Tetragonal Sc3MoRu2 from first principles

This crystal was modelled from Hf3MoRu2 (P4/mmm; itself a constructed crystal) by replacing Hf by Sc.

r2SCAN: meta-GGA DFT (our DFT code), gave the structure
HSE06: hybrid DFT (our DFT code), relaxed for itself
PBEsol: plane-wave DFT (our DFT code), relaxed for itself

Computing times, on virtual CPUs of a shared AMD EPYC server
Method | k-points | One run
r2SCAN (our DFT code) | 12×12×4 | 40 s on 1 CPU
PBEsol (our DFT code) | 12×12×4 | 28 s on 1 CPU
rMS-RPBEl (VASP) | 12×12×4 | not given
HSE06 (our DFT code) | 10×10×3 | 33 s on 4 CPUs
RPA@r2SCAN (VASP) | n/a | not given
PBEsol+DMFT (w2dynamics) | 14×14×4 | not given
One run is the wall time to compute the 6-atom cell from scratch, at fixed geometry with those k-points, plus any analysis of its bands, orbitals and charges, which differs between methods. The RPA's time for a cell covers about twenty starts of its program, on the primitive cell and several k-meshes, which count as one run. DMFT's k-points and times are for primitive cells, which can have fewer atoms, and one run covers its bands and all the iterations of its loop.

A machine-learned potential finds that this structure, once disturbed, distorts and gains at least 54 meV per atom. r2SCAN: This metal's phonons change too much with the k-mesh or smearing to give. HSE06 tends to make a metal's bands too wide and its moments too large, so a GGA is often nearer to measurement. The density of states is a broadened average over interpolated bands, and can be 20% or more from the value at the Fermi level itself.

The crystal is tetragonal (P4/mmm). Its primitive cell in JSON:
{"lattice_angstrom": [[3.163, 0.0, 0.0], [0.0, 3.163, 0.0], [0.0, 0.0, 10.243]], "species": ["Mo", "Ru", "Ru", "Sc", "Sc", "Sc"], "fractional": [[0.5, 0.5, 0.5], [0.5, 0.5, 0.1591], [0.5, 0.5, 0.8409], [0.0, 0.0, 0.0], [0.0, 0.0, 0.3084], [0.0, 0.0, 0.6916]]}

Property | Method and value
Formation energy (eV/atom) | r2SCAN gives −0.270, HSE06 gives −0.326, PBEsol gives −0.220
Volume per atom (Å³) | r2SCAN gives 17.08, HSE06 gives 17.08, PBEsol gives 16.54
Bulk modulus (GPa) | HSE06 gives 139, PBEsol gives 140
Density of states at E_F (states/eV per atom) | r2SCAN gives 0.84, HSE06 gives 0.56, PBEsol gives 0.96

It has no band gap in r2SCAN, and the states at the Fermi level are mainly Mo d and Sc d. It has none in HSE06 either. Dynamical mean-field theory (PBEsol+DMFT in w2dynamics; U = 3.2 eV and J = 0.53 eV on Mo d; U = 4.7 eV and J = 0.62 eV on Ru d) describes the paramagnet at 600 K. Such results depend on U and J. The paramagnet is a Fermi liquid. It has a mass enhancement of 1.2 and no large unscreened d moment.

At 0 K, r2SCAN finds no imaginary vibration at the zone centre, though the machine-learned potential PET-OMAD-S finds it unstable, with imaginary vibration in a supercell of 24 atoms (down to 147i cm⁻¹). The RPA's numerical error is about 5 meV per atom in a crystal with a clear gap and 15 in one without, or at times three times that, so it doesn't resolve smaller differences. In RPA@r2SCAN (VASP), at the r2SCAN geometry, this crystal's formation energy from the elements is −0.235 eV/atom.